Relaxed structures: amorphous As40Ga10Se50

A learned potential made each cell by melting and quenching, and set its density. DFT then relaxed only the atoms.

A cell of the glass (32 As, 8 Ga and 40 Se atoms), relaxed in r2SCAN-D3:
80
Lattice="13.1874 0 0 0 13.1874 0 0 0 13.1874" pbc="T T T"
Se 12.579 12.33 0.136
Se 8.627 2.912 0.52
Se 5.426 6.696 0.467
Se 3.538 1.989 0.561
Se 1.997 5.283 0.604
As 10.764 7.381 1.235
Se 5.873 10.658 1.222
Se 9.613 9.437 1.752
As 5.066 3.166 1.998
Ga 4.987 8.486 2.074
Se 2.617 8.926 2.082
Ga 8.367 1.6 2.486
As 9.135 5.91 2.497
Ga 1.723 6.784 2.508
As 4.673 12.209 2.527
Se 9.467 12.704 2.55
As 10.901 4.179 2.749
Se 12.521 7.432 3.031
Se 6.058 1.223 3.23
As 1.471 11.99 3.212
Se 12.392 11.219 3.603
As 11.133 0.503 3.925
Se 6.344 7.77 3.871
Se 1.665 0.962 4.151
Se 9.644 2.764 4.306
Se 2.686 5.454 4.294
As 11.692 5.712 4.59
Se 9.543 6.706 4.75
Se 4.773 11.232 4.739
As 2.471 10.484 4.933
Ga 4.995 6.424 5.26
Se 9.349 10.717 5.436
Se 6.537 4.601 5.674
As 11.662 10.777 5.98
As 10.284 12.792 6.182
Ga 2.043 6.492 6.437
Se 0.113 7.846 6.45
As 1.843 0.733 6.561
Se 4.95 1.47 6.822
As 13.15 3.533 6.751
Se 1.584 11.576 6.917
As 6.805 0.014 7.124
Se 3.99 7.612 7.063
Se 12.85 1.304 7.537
As 8.175 2.042 7.736
As 6.062 3.476 7.73
Se 2.117 4.288 7.657
Se 7.014 9.488 7.797
Se 11.418 4.678 7.962
Se 10.124 7.983 8.343
Ga 12.308 6.976 8.439
As 5.008 10.275 8.925
As 6.702 7.485 9.129
As 6.285 12.416 9.462
Se 3.093 0.659 9.646
Se 8.461 4.814 9.902
Ga 1.806 4.978 10.011
As 8.683 12.246 10.076
As 8.45 1.537 10.183
Se 0.672 7.04 10.244
As 8.922 7.158 10.247
As 5.269 1.351 10.309
Ga 10.707 4.044 10.297
Se 10.819 1.705 10.386
Se 4.092 5.172 10.743
Se 5.526 8.854 10.786
As 0.806 10.253 10.791
Se 0.785 2.988 11.009
As 0.079 12.67 11.03
Se 11.032 9.508 11.408
Se 3.009 10.701 11.724
As 2.375 13.047 11.787
Se 11.417 5.254 12.229
As 3.493 6.858 12.297
Se 8.773 12.256 12.488
As 8.965 9.823 12.614
As 5.485 0.891 12.789
As 13.147 3.869 13.036
As 12.786 9.951 12.976
As 6.369 3.209 13.084

A cell of the glass (32 As, 8 Ga and 40 Se atoms), relaxed in r2SCAN-D3:
80
Lattice="13.1874 0 0 0 13.1874 0 0 0 13.1874" pbc="T T T"
As 9.956 2.669 0.313
As 6.776 4.403 0.264
As 10.343 8.813 0.3
Se 9.751 6.502 0.378
Se 5.49 11.847 0.645
Se 9.031 12.206 0.934
Se 12.629 8.551 1.046
As 1.629 4.704 1.247
Se 6.835 2.196 1.289
As 13.018 10.948 1.45
As 2.984 1.176 1.492
Se 2.797 6.8 1.562
Se 0.649 1.194 2.027
As 3.644 3.5 2.122
As 2.188 10.969 2.306
Se 10.465 1.596 2.424
Ga 8.804 6.808 2.512
Se 6.606 5.485 2.56
Se 0.072 4.861 3.018
Se 8.206 9.072 3.058
Se 4.763 8.577 3.437
As 7.045 3.217 3.493
As 9.537 3.522 3.541
As 3.828 0.685 3.775
Ga 0.656 2.721 3.909
As 2.455 9.099 3.997
As 5.403 10.808 4.178
Se 10.293 6.184 4.288
As 1.908 12.407 4.34
Se 3.057 2.887 4.541
As 12.014 9.415 4.799
Se 11.029 11.608 4.947
As 7.587 8.317 5.272
Se 8.621 0.881 5.617
As 3.334 10.805 5.577
As 10.09 8.02 5.767
Se 12.871 2.223 6.039
As 9.602 3.068 6.045
Se 1.523 6.019 6.046
Se 6.84 10.404 6.12
Se 7.675 4.444 6.58
Se 0.096 9.765 6.789
Ga 0.795 3.987 7.128
As 3.654 5.669 7.054
Se 5.395 0.779 7.192
As 11.908 11.747 7.186
As 7.655 0.052 7.669
Se 10.904 6.909 7.672
Se 9.92 10.629 8.057
Ga 8.807 5.813 8.262
Se 2.945 3.659 8.441
Se 3.825 7.617 8.412
Se 2.051 12.175 8.488
Se 7.462 7.775 8.679
Ga 4.348 12.762 8.896
Se 10.537 1.45 9.192
As 8.186 1.93 9.214
Se 12.8 4.801 9.167
As 5.657 6.586 9.644
Se 5.508 10.804 9.907
As 1.569 0.785 10.019
Ga 11.03 3.51 10.342
As 10.285 10.906 10.387
As 1.56 4.273 10.537
Se 9.155 4.934 10.455
As 7.646 11.613 10.806
Se 10.261 8.658 11
Se 3.83 0.727 11.059
Se 1.786 6.493 11.138
As 7.427 0.818 11.326
Se 0.199 0.079 11.807
Se 5.567 7.705 11.786
Se 2.437 9.945 11.883
Ga 4.127 11.587 11.903
As 0.256 10.87 12.17
As 9.693 0.437 12.269
Se 12.064 3.205 12.487
Se 4.541 4.077 12.641
Ga 3.727 6.415 12.586
As 7.436 10.668 13.123

A cell of the glass (32 As, 8 Ga and 40 Se atoms), relaxed in r2SCAN-D3:
80
Lattice="13.1874 0 0 0 13.1874 0 0 0 13.1874" pbc="T T T"
Se 10.264 7.976 0.131
Se 2.634 11.471 0.166
As 11.414 12.463 0.31
Se 0.068 0.678 0.929
As 11.892 3.75 1.455
As 0.794 5.131 1.498
As 2.678 8.563 1.646
Se 5.836 12.515 1.555
As 5.273 6.021 1.67
As 7.494 3.16 1.79
Se 7.154 8.883 1.922
Ga 9.443 9.37 1.856
As 0.216 8.894 2.114
Se 10.003 11.773 2.171
Se 5.218 3.763 2.434
Se 10.779 5.651 2.363
Se 3.294 6.528 2.897
Se 2.418 1.564 3.009
Ga 6.217 10.708 3.115
As 0.137 0.746 3.346
As 12.544 6.936 3.484
Se 12.123 2.792 3.668
Se 10.531 8.37 4.015
Se 4.106 10.068 4.076
Se 0.707 9.955 4.239
Se 5.637 0.698 4.39
Se 8.052 11.159 4.654
Se 7.192 6.357 4.756
As 11.607 10.449 4.846
Se 2.503 2.954 4.926
Se 9.135 1.274 5.503
As 7.253 13.055 5.941
Ga 4.29 1.763 6.042
Se 9.761 4.717 6.074
As 4.41 10.983 6.249
As 8.67 6.968 6.508
Ga 5.81 5.601 6.57
Se 3.636 6.51 6.56
Ga 8.294 2.919 6.979
As 6.12 9.306 7.035
Se 5.884 3.301 7.226
As 11.835 4.059 7.249
Se 12.029 9.918 7.157
Se 2.724 9.924 7.585
Se 3.655 0.333 7.826
As 9.807 10.511 7.932
Se 1.698 3.62 8.077
As 4.232 8.15 8.191
As 11.726 6.349 8.29
Se 7.229 6.484 8.372
Se 0.727 7.124 8.844
Se 6.484 10.741 8.941
Se 10.653 12.351 9.183
Se 8.75 2.766 9.336
Ga 2.887 1.959 9.373
As 11.075 3.227 9.503
Se 9.826 8.696 9.645
As 2.11 5.33 9.657
Se 10.799 5.506 10.336
Ga 7.513 9.264 10.457
Se 4.79 2.978 10.586
As 5.037 6.121 10.605
As 8.811 13.037 10.595
Se 1.419 0.961 10.997
As 2.648 12.083 10.992
As 5.051 12.833 11.215
As 0.674 4.465 11.492
Ga 10.404 9.734 11.81
Se 6.424 7.63 11.85
Se 10.375 0.954 12.136
Se 12.476 10.917 12.098
Se 8.349 11.03 12.081
As 2.336 7.741 12.513
As 4.638 1.643 12.638
As 0.185 6.534 12.725
Se 7.699 4.07 12.771
As 3.817 5.818 12.762
As 7.113 1.736 13.001
As 5.034 11.106 13.021
As 2.37 3.845 13.181

A cell of the glass (32 As, 8 Ga and 40 Se atoms), relaxed in r2SCAN-D3:
80
Lattice="13.1874 0 0 0 13.1874 0 0 0 13.1874" pbc="T T T"
Se 12.887 4.388 0.066
Ga 10.438 11.57 0.225
Se 12.228 0.114 0.277
As 12.387 7.801 0.303
Ga 10.221 1.314 1.036
As 10.676 4.51 1.088
Se 1.328 8.209 1.33
Se 8.692 12.768 1.333
Se 11.069 9.638 1.623
As 9.022 8.247 1.787
As 1.061 4.522 2.043
Se 1.481 11.884 2.522
As 12.886 0.193 2.732
Se 7.472 9.763 2.733
Se 6.9 2.412 2.819
Se 10.715 2.838 2.801
Se 5.24 12.15 3.104
Se 3.13 2.212 3.182
As 0.783 2.459 3.445
As 6.753 6.277 3.441
Se 12.707 5.744 3.47
As 0.482 7.992 3.579
Ga 3.169 13.121 3.82
Se 4.038 9.353 3.855
As 6.981 0.327 4.059
As 9.063 5.512 4.3
As 2.758 7.4 4.6
As 7.13 8.395 4.717
Se 5.172 5.225 4.848
Ga 6.612 3.283 5.043
Se 9.462 7.774 5.092
Se 9.759 11.131 5.309
As 12.077 10.62 5.593
As 12.576 13.063 5.771
As 10.072 0.297 5.857
Ga 3.501 10.496 5.895
Se 5.867 1.225 5.992
Se 2.539 12.604 6.124
Se 8.543 4.225 6.205
As 1.169 2.75 6.543
As 1.422 5.234 6.502
As 11.873 3.164 6.755
As 12.144 5.671 6.804
Se 2.253 8.447 6.779
Se 5.486 10.396 7.557
Se 4.152 3.407 7.732
Se 5.999 6.617 7.956
Se 12.49 10.345 8.004
Se 10.25 0.258 8.268
Ga 4.261 8.317 8.25
As 12.565 12.749 8.292
Se 9.569 8.585 8.5
As 2.092 2.914 8.906
As 1.685 5.346 8.988
Se 6.55 0.5 9.153
Se 11.578 3.183 9.15
As 12.387 5.479 9.293
Ga 5.31 4.532 9.476
As 7.405 7.889 9.531
Se 2.861 12.311 9.489
As 9.081 6.145 9.615
As 5.201 11.731 9.638
Se 7.683 3.844 9.708
Se 3.276 8.292 10.393
Ga 10.675 9.036 10.667
As 4.036 1.766 11.118
Se 9.823 11.153 11.177
Se 12.954 8.712 11.371
As 7.473 0.576 11.465
Se 4.27 4.192 11.618
As 5.064 9.363 11.568
As 2.069 11.987 11.786
Se 9.587 6.925 11.92
As 7.509 3.046 12.005
Se 9.983 2.999 12.367
Se 2.188 1.111 12.52
Se 5.448 0.611 12.734
As 7.917 8.634 12.739
Se 5.843 7.538 13.093
Se 3.747 10.704 13.081

A cell of the glass (32 As, 8 Ga and 40 Se atoms), relaxed in r2SCAN-D3:
80
Lattice="13.1874 0 0 0 13.1874 0 0 0 13.1874" pbc="T T T"
As 5.272 10.957 0.203
Se 11.216 0.923 0.406
Se 9.471 10.784 0.369
As 7.542 4.346 0.556
Se 1.976 4.325 0.682
Ga 2.103 6.734 1.002
Se 7.359 0.925 1.317
Se 4.463 6.925 1.255
Se 1.282 1.35 1.623
As 13.15 3.534 1.669
Se 3.545 10.462 1.764
Se 7.901 7.706 2.202
As 10.184 6.939 2.322
Se 9.78 4.535 2.604
As 0.157 12.597 2.6
As 11.039 0.319 2.705
As 9.787 11.218 2.684
Se 4.488 0.82 3.092
Se 1.422 7.587 3.106
Se 11.708 9.808 3.097
Se 6.117 4.576 3.267
As 5.265 10.193 3.487
As 2.539 1.867 3.847
Se 0.076 4.386 3.91
As 2.268 5.481 3.934
Ga 5.834 2.424 4.37
As 8.22 4.459 4.498
As 10.473 8.25 4.472
As 4.784 7.976 4.563
Se 0.913 0.068 4.837
Se 8.158 2.077 4.854
As 3.983 11.156 5.343
Se 7.057 7.909 5.418
As 12.33 1.815 5.58
As 12.493 7.352 5.616
Se 7.759 11.689 5.815
Se 4.298 2.661 6.243
Se 2.195 5.814 6.298
As 5.717 12.704 6.269
As 4.483 5.037 6.674
As 3.989 9.083 6.685
Se 12.927 9.362 6.822
Se 11.075 0.3 6.995
Se 0.883 2.295 7.163
Se 10.544 4.004 7.353
Ga 11.311 6.29 7.484
As 10.691 10.019 7.512
As 6.219 8.422 7.626
Se 9.724 7.992 8.225
As 7.389 10.536 8.259
As 12.956 0.043 8.484
Se 7.062 2.53 8.523
Se 5.494 11.956 8.59
Ga 12.484 3.485 8.676
Se 4.108 5.151 9.047
Se 0.038 5.815 9.085
Se 11.413 11.341 9.65
As 9.018 2.175 9.796
Ga 6.191 4.324 9.823
Se 8.107 5.81 10.145
As 12.64 1.657 10.385
Se 1.856 2.045 10.459
As 0.24 10.252 10.469
As 2.775 12.963 10.509
Se 7.166 9.781 10.763
Se 8.034 0.236 10.961
Ga 12.148 6.313 11.174
As 8.963 4.092 11.526
As 4.934 9.423 11.465
Se 10.713 8.16 11.588
Se 1.088 11.98 11.889
Se 5.606 3.592 12.173
Se 11.251 4.318 12.173
Se 1.01 7.52 12.151
As 5.412 7.08 12.311
Ga 6.322 1.267 12.415
As 12.523 9.304 12.604
Se 4.244 13.136 12.552
As 7.775 6.834 13.119
Ga 9.082 13.1 13.176

A cell of the glass (32 As, 8 Ga and 40 Se atoms), relaxed in r2SCAN-D3:
80
Lattice="13.1874 0 0 0 13.1874 0 0 0 13.1874" pbc="T T T"
As 11.068 1.664 0.015
Se 8.362 3.766 0.032
As 0.143 0.674 0.125
Ga 11.136 10.636 0.164
As 5.96 6.476 0.37
As 5.597 1.294 0.936
Se 12.469 8.799 0.92
As 1.036 2.765 1.138
As 11.889 3.706 1.124
As 4.774 3.563 1.448
As 3.446 8.472 1.459
As 7.845 5.463 1.637
Se 5.931 8.509 1.584
Se 2.986 10.759 1.936
As 10.014 0.74 2.078
Se 11.147 11.825 2.237
Se 1.37 5.944 2.738
Se 6.504 4.027 3.048
Se 1.781 2.103 3.28
As 2.387 7.886 3.691
As 12.375 5.853 3.819
As 10.078 8.475 3.804
Se 10.989 1.871 3.967
Se 6.148 11.474 3.975
As 5.149 0.501 4.235
Ga 0.012 1.014 4.411
Se 0.349 11.814 4.52
Se 4.436 7.064 4.61
Se 9.517 10.528 4.771
Se 12.153 8.005 4.905
As 8.242 7.203 4.951
Se 9.049 4.999 5.131
As 4.256 10.554 5.206
As 7.123 1.307 5.526
Se 12.945 4.63 5.812
Se 3.835 3.167 5.956
Se 3.855 12.805 6.089
Ga 10.808 4.988 6.79
As 0.925 11.99 6.82
As 6.058 3.199 6.865
Se 1.794 8.137 6.907
Se 0.345 1.258 6.977
As 4.092 7.446 6.973
Se 8.934 10.12 7.072
Se 5.228 9.595 7.186
As 8.254 7.885 7.326
As 6.707 12.782 7.277
Se 12.052 11.004 7.525
Ga 2.385 2.429 7.736
Se 10.469 7.102 8.075
Se 8.793 0.227 8.48
As 5.776 1.437 8.635
Se 10.476 3.585 8.718
Se 1.403 4.474 8.894
Ga 1.874 8.48 9.247
Se 3.598 1.296 9.503
Se 7.377 5.454 9.765
Ga 12.674 10.6 9.76
Se 1.994 10.92 9.782
As 3.612 4.992 9.893
As 9.789 5.501 9.945
As 7.706 1.328 10.286
Se 12.904 8.201 10.415
Se 3.583 7.368 10.461
Se 6.24 9.279 10.547
As 8.208 10.674 10.805
Se 0.512 1.236 10.964
Ga 0.825 3.579 11.174
Se 11.377 11.834 11.33
Ga 7.133 7.229 11.384
Se 7.1 12.631 11.704
Se 2.986 4.228 12.064
As 1.631 10.959 12.197
Se 12.373 4.938 12.273
As 6.11 3.171 12.547
Se 9.253 7.674 12.492
As 1.007 8.469 12.534
Se 3.609 0.494 13.01
As 3.969 11.285 12.975
As 8.671 9.841 13.122
